Relaxed structures from a DFT study of gaseous SiH2Ph; name: dihydrido(phenyl)silicon

They can include metastable forms and fragments. An ion may have rearranged or come apart. Learned potentials proposed many of the starting structures.

The neutral form of SiH2Ph (6 C, 7 H and 1 Si atoms, doublet), relaxed in ωB97X-D3(BJ):
14
pbc="F F F"
Si -1.491 1.83 -1.249
H -1.57 3.083 -0.449
H -0.969 2.092 -2.619
C 0.179 -0.467 -1.107
C 0.908 -1.46 -0.453
C 0.974 -1.473 0.943
C 0.314 -0.487 1.681
C -0.411 0.507 1.025
C -0.487 0.537 -0.38
H 0.134 -0.466 -2.201
H 1.428 -2.228 -1.033
H 1.544 -2.253 1.457
H 0.368 -0.493 2.773
H -0.921 1.278 1.612

The cation of SiH2Ph (6 C, 7 H and 1 Si atoms, charge +1, singlet), relaxed in ωB97X-D3(BJ):
14
pbc="F F F"
Si -1.173 1.926 -1.212
H -1.831 3.003 -0.454
H -1.208 1.984 -2.683
C 0.267 -0.435 -1.124
C 0.9 -1.475 -0.46
C 0.912 -1.495 0.942
C 0.295 -0.485 1.695
C -0.342 0.56 1.044
C -0.363 0.597 -0.377
H 0.252 -0.415 -2.218
H 1.386 -2.274 -1.024
H 1.413 -2.318 1.46
H 0.318 -0.523 2.786
H -0.826 1.351 1.626

The anion of SiH2Ph (6 C, 7 H and 1 Si atoms, charge -1, singlet), relaxed in ωB97X-D3(BJ):
14
pbc="F F F"
Si -1.877 1.594 -1.336
H -1.371 2.942 -0.802
H -1.134 1.65 -2.679
C -0.008 -0.646 -1.015
C 0.83 -1.52 -0.317
C 1.109 -1.302 1.038
C 0.531 -0.195 1.671
C -0.305 0.669 0.959
C -0.604 0.479 -0.407
H -0.208 -0.837 -2.076
H 1.275 -2.378 -0.834
H 1.767 -1.982 1.59
H 0.737 -0.004 2.731
H -0.744 1.53 1.478

The neutral form of SiHPh (6 C, 6 H and 1 Si atoms, singlet), relaxed in ωB97X-D3(BJ):
13
pbc="F F F"
Si 2.728 -1.157 0.069
H 2.811 -1.391 -1.437
C 0.231 -0.246 -1.119
C -1.047 0.307 -1.055
C -1.574 0.696 0.181
C -0.827 0.532 1.35
C 0.451 -0.022 1.278
C 1.007 -0.424 0.045
H 0.643 -0.548 -2.087
H -1.637 0.439 -1.967
H -2.577 1.129 0.232
H -1.244 0.836 2.314
H 1.037 -0.151 2.195

The cation of SiHPh (6 C, 6 H and 1 Si atoms, charge +1, doublet), relaxed in ωB97X-D3(BJ):
13
pbc="F F F"
Si -2.151 0.745 1.676
H -1.756 1.36 2.976
C 0.473 0.46 0.965
C 1.512 0.087 0.124
C 1.223 -0.499 -1.116
C -0.098 -0.719 -1.533
C -1.148 -0.353 -0.706
C -0.869 0.242 0.551
H 0.695 0.919 1.934
H 2.549 0.249 0.428
H 2.048 -0.791 -1.773
H -0.296 -1.177 -2.505
H -2.182 -0.521 -1.024

The anion of SiHPh (6 C, 6 H and 1 Si atoms, charge -1, doublet), relaxed in ωB97X-D3(BJ):
13
pbc="F F F"
Si -2.389 0.784 1.675
H -1.537 1.334 2.84
C 0.46 0.451 0.956
C 1.509 0.06 0.122
C 1.248 -0.527 -1.124
C -0.087 -0.711 -1.511
C -1.127 -0.316 -0.67
C -0.902 0.28 0.598
H 0.688 0.908 1.925
H 2.546 0.212 0.446
H 2.069 -0.836 -1.78
H -0.315 -1.169 -2.482
H -2.164 -0.47 -0.994
